Relaxed surfaces of TiTa3S6 (P63/mcm)

Miller indices refer to the conventional cell with roughly a = 5.7 Å, c = 12.6 Å. A slab's termination, or an adsorbate's site, needn't be the most stable one. Unless it was free, the lattice is the bulk crystal's, which may come from another functional.

A (0001) slab (24 S, 12 Ta and 4 Ti atoms, net moment 5.1 μB), relaxed in r2SCAN+rVV10:
40
Lattice="5.7248 0 0 0.0038 9.9179 0 0 0 27.4196" pbc="T T F"
Ti 5.709 0 7.613
S 1.917 0.001 9.029
S 4.764 1.674 9.034
S 1.909 3.303 9.016
S 4.792 4.96 9.021
S 1.911 6.617 9.014
S 4.768 8.247 9.036
Ta 5.723 0.004 10.628
Ta 2.847 1.665 10.607
Ta 0.019 3.322 10.598
Ta 2.873 4.962 10.564
Ta 0.024 6.596 10.598
Ta 2.847 8.254 10.607
S 1.929 0.002 12.195
S 4.766 1.679 12.184
S 1.914 3.316 12.177
S 4.78 4.961 12.175
S 1.911 6.611 12.18
S 4.77 8.247 12.179
Ti 5.713 -0.001 13.712
Ti 2.876 4.96 13.708
S 0.951 1.643 15.243
S 3.823 3.28 15.236
S 0.935 4.957 15.225
S 3.823 6.63 15.241
S 0.957 8.266 15.239
S 3.813 9.916 15.245
Ta 2.845 1.637 16.822
Ta 0.017 3.294 16.813
Ta 2.866 4.955 16.792
Ta 0.021 6.623 16.813
Ta 2.845 8.28 16.822
Ta 5.72 9.915 16.855
S 3.797 -0.001 18.398
S 0.955 1.656 18.404
S 3.825 3.285 18.385
S 0.947 4.958 18.39
S 3.825 6.63 18.383
S 0.958 8.26 18.405
Ti 2.88 4.959 19.806

A (0001) slab (12 S, 6 Ta and 2 Ti atoms, net moment 3.3 μB), relaxed in r2SCAN+rVV10 with the first 10 atoms held:
20
Lattice="5.7248 0 0 2.8605 4.959 0 0 0 25.8727" pbc="T T F"
Ta 5.72 0.009 10.58
Ta 2.851 1.657 10.58
Ta 5.725 3.317 10.58
S 3.8 0.01 12.163
S 6.678 1.673 12.163
S 3.817 3.303 12.155
Ti 0 0 13.71
S 4.768 1.656 15.264
S 1.908 3.286 15.257
S 4.786 4.948 15.257
Ti 5.722 0.004 7.519
S 3.798 0.01 8.994
S 6.679 1.674 8.994
S 3.819 3.3 8.999
Ta 2.862 1.646 16.843
Ta 5.73 3.302 16.843
Ta 2.866 4.95 16.855
S 4.771 1.651 18.389
S 1.908 3.296 18.394
S 4.777 4.953 18.394
